Relaxed structures: PtO2 on GaSe

In the stack, the two sheets are strained by up to about 3% to share a cell.

The stack (Ga18O26Pt13Se18), relaxed in r2SCAN+rVV10:
75
Lattice="11.2462 0 0 -5.6231 9.7395 0 0 0 23.6982" pbc="T T F"
Se 0 2.164 7.001
Se 3.748 2.164 7.001
Se 7.497 2.164 7.001
Se -1.874 5.41 7.001
Se 1.874 5.411 7
Se 5.623 5.411 7.001
Se -3.749 8.657 7.001
Se 0 8.657 7
Se 3.749 8.657 7
Ga 0 0 8.165
Ga 3.749 0 8.164
Ga 7.497 -0.001 8.164
Ga -1.874 3.246 8.164
Ga 1.874 3.247 8.164
Ga 5.623 3.246 8.164
Ga -3.748 6.493 8.164
Ga 0 6.493 8.164
Ga 3.748 6.493 8.164
Ga 0 0.001 10.597
Ga -1.872 3.246 10.596
Ga 1.873 3.246 10.596
Ga 5.622 3.245 10.595
Ga -3.747 6.494 10.595
Ga 0.001 6.494 10.595
Ga 3.747 6.495 10.595
Ga -1.875 9.738 10.596
Ga 1.874 9.738 10.595
Se 5.625 5.414 11.748
Se -0.001 2.163 11.766
Se 3.742 2.166 11.757
Se 7.496 2.158 11.755
Se -1.871 5.407 11.757
Se 1.872 5.415 11.76
Se -3.744 8.66 11.762
Se -0.001 8.656 11.763
Se 3.751 8.659 11.762
O 9.825 0.671 14.797
O 1.61 1.417 14.796
O 4.643 2.168 14.807
O 7.664 2.924 14.81
O -0.556 3.669 14.798
O 2.476 4.411 14.803
O 5.499 5.162 14.817
O -2.723 5.917 14.806
O 0.309 6.663 14.796
O 3.336 7.407 14.801
O 6.36 8.158 14.802
O -1.852 8.911 14.797
O 1.178 9.661 14.799
Pt 0.31 0.171 15.746
Pt 3.338 0.919 15.747
Pt 9.395 2.418 15.749
Pt 1.175 3.166 15.747
Pt -0.988 5.415 15.747
Pt 2.039 6.162 15.748
Pt -3.151 7.664 15.749
Pt -0.122 8.411 15.745
Pt 2.906 9.16 15.747
Pt 6.368 1.668 15.752
Pt 4.203 3.915 15.757
Pt 7.231 4.666 15.758
Pt 5.066 6.914 15.754
O 5.068 0.418 16.697
O 8.1 1.167 16.699
O -0.122 1.917 16.696
O 2.902 2.664 16.699
O 5.934 3.415 16.703
O -2.282 4.166 16.699
O 0.741 4.913 16.697
O 3.766 5.663 16.701
O 6.798 6.418 16.701
O -1.42 7.165 16.697
O 1.607 7.911 16.697
O 4.636 8.664 16.698
O -3.584 9.413 16.697
